Relaxed structures from a DFT study of Mg on In's site in In2O3 (Ia-3); on the In site with 6 O at a mean 2.19 Å

They can include metastable forms, forms that only their symmetry keeps from distorting, and reference structures, such as a clean host or a free molecule. Many lattices were held, and may come from another functional. Learned potentials proposed many of the starting structures, and made any amorphous part.

A supercell with the defect (63 In, 1 Mg and 96 O atoms, charge +1, net moment 2 μB), relaxed in HSE06:
160
Lattice="0 -10.157 -10.157 0 -10.157 10.157 -10.157 0 10.157" pbc="T T T"
In -2.195 -10.161 -7.612
In -0.021 -7.657 -7.198
O -0.969 -11.578 -6.42
O -1.439 -8.828 -6.037
In -2.539 -12.347 -5.075
In -5.068 -10.145 -5.076
O -1.421 -13.884 -4.112
O -3.658 -8.806 -4.097
O -4.103 -11.579 -3.736
O -1.339 -11.127 -3.651
O -0.958 -6.492 -3.741
In -2.22 -15.209 -2.564
In -2.885 -10.157 -2.534
In -2.198 -5.072 -2.536
In -0.034 -17.696 -2.239
In -5.067 -12.707 -2.195
In -0.005 -7.619 -2.191
O -3.737 -14.266 -1.419
O -0.978 -13.795 -1.357
O -6.412 -11.17 -1.433
O -1.347 -9.185 -1.414
O -4.113 -8.741 -1.343
O -0.971 -3.656 -1.339
O -1.434 -16.548 -0.982
O -3.658 -11.499 -0.967
O -1.435 -6.422 -0.966
In -2.547 -13.036 0.005
In -7.616 -12.376 0.004
In -10.145 -10.181 0.024
In -5.102 -10.156 -0.014
In -0.008 -10.162 0.003
In -2.562 -7.961 0
In -0.007 -5.087 0.005
In -2.55 -2.884 -0.003
O -6.606 -8.837 0.866
O -3.654 -16.578 0.971
O -1.425 -11.506 0.982
O -3.713 -6.42 0.958
O -1.431 -1.33 0.977
O -0.924 -18.848 1.331
O -4.101 -13.818 1.343
O -6.058 -11.586 1.336
O -4.132 -3.663 1.336
O -1.322 -14.285 1.406
O -8.826 -11.151 1.428
O -3.781 -9.172 1.425
O -0.993 -8.742 1.351
O -6.534 -6.075 1.395
O -1.36 -4.104 1.417
In -0.014 -12.701 2.206
In -5.137 -7.6 2.161
In -0.01 -2.555 2.204
In -2.879 -15.235 2.537
In -7.289 -10.158 2.514
In -2.213 -10.152 2.54
In -2.907 -5.079 2.527
In -5.085 -12.699 2.879
In -0.008 -7.621 2.888
In -5.059 -2.517 2.883
O -1.363 -6.05 3.641
O -4.098 -16.655 3.733
O -1.331 -16.209 3.659
O -6.423 -14.269 3.656
O -9.185 -13.819 3.74
O -0.977 -11.577 3.745
O -3.741 -11.127 3.651
O -8.819 -9.198 3.677
O -6.069 -8.739 3.687
O -4.142 -6.495 3.715
O -6.391 -4.074 3.675
O -3.732 -0.96 3.659
O -8.72 -6.408 4.012
O -3.654 -13.891 4.103
O -6.506 -11.499 4.1
O -1.418 -8.815 4.119
O -3.65 -3.729 4.104
In -2.566 -7.27 5.048
In -2.548 -17.423 5.093
In -5.076 -15.232 5.079
In 0 -15.221 5.075
In -7.611 -13.047 5.084
In -2.546 -12.35 5.08
In -10.153 -10.172 5.097
In -5.083 -10.161 5.065
In -0.008 -10.155 5.095
In -7.612 -7.964 5.065
In -5.07 -5.071 5.084
In -0.011 -5.069 5.062
In -7.602 -2.865 5.1
O -6.496 -16.582 6.041
O -1.417 -13.883 6.049
O -3.66 -8.812 6.038
O -6.515 -6.42 6.031
O -8.726 -11.505 6.061
O -6.052 -13.819 6.424
O -4.103 -11.569 6.419
O -9.18 -8.726 6.419
O -1.001 -6.482 6.391
O -6.048 -3.663 6.429
O -6.415 -19.345 6.493
O -3.73 -16.198 6.501
O -8.819 -14.282 6.512
O -1.339 -11.118 6.514
O -6.418 -9.185 6.482
O -3.746 -6.05 6.49
O -8.81 -4.109 6.494
In -5.082 -17.76 7.291
In -10.147 -12.692 7.269
In -0.003 -12.698 7.282
In -5.077 -7.623 7.266
In -7.28 -15.26 7.624
In -7.955 -10.151 7.622
In -2.863 -10.145 7.617
In -7.277 -5.09 7.62
In -5.08 -12.688 7.953
O -3.743 -14.25 8.733
O -6.41 -11.114 8.736
O -1.238 -9.149 8.742
O -8.817 -6.056 8.741
O -6.051 -16.637 8.806
O -8.819 -16.284 8.754
O -9.179 -11.585 8.827
O -4.054 -8.729 8.804
O -6.046 -6.518 8.806
O -9.18 -1.408 8.813
O -6.523 -13.879 9.181
O -3.64 -11.484 9.18
O -8.74 -8.821 9.192
O -6.502 -3.757 9.189
O -8.473 -19.04 9.347
Mg -7.517 -17.374 10.09
In -10.148 -15.2 10.089
In -5.113 -15.232 10.136
In -7.613 -12.348 10.162
In -5.063 -10.152 10.155
In -2.522 -7.943 10.159
In -7.618 -7.281 10.159
In -5.081 -5.087 10.158
O -8.729 -13.96 11.142
O -6.487 -8.819 11.126
O -8.746 -3.747 11.133
O -9.215 -16.855 11.391
O -6.046 -11.572 11.502
O -9.189 -6.511 11.506
O -8.813 -11.155 11.589
O -3.705 -9.178 11.57
O -6.423 -6.057 11.576
In -5.074 -7.616 12.353
In -7.891 -15.165 12.737
In -7.272 -10.158 12.704
In -7.962 -5.089 12.7
O -9.167 -13.799 13.898
O -8.813 -9.191 13.854
O -6.048 -8.732 13.887
O -6.493 -11.491 14.272
O -8.75 -6.432 14.274
In -7.608 -7.96 15.243
O -8.742 -11.499 16.207
O -9.165 -8.742 16.683
In -7.914 -10.206 17.755
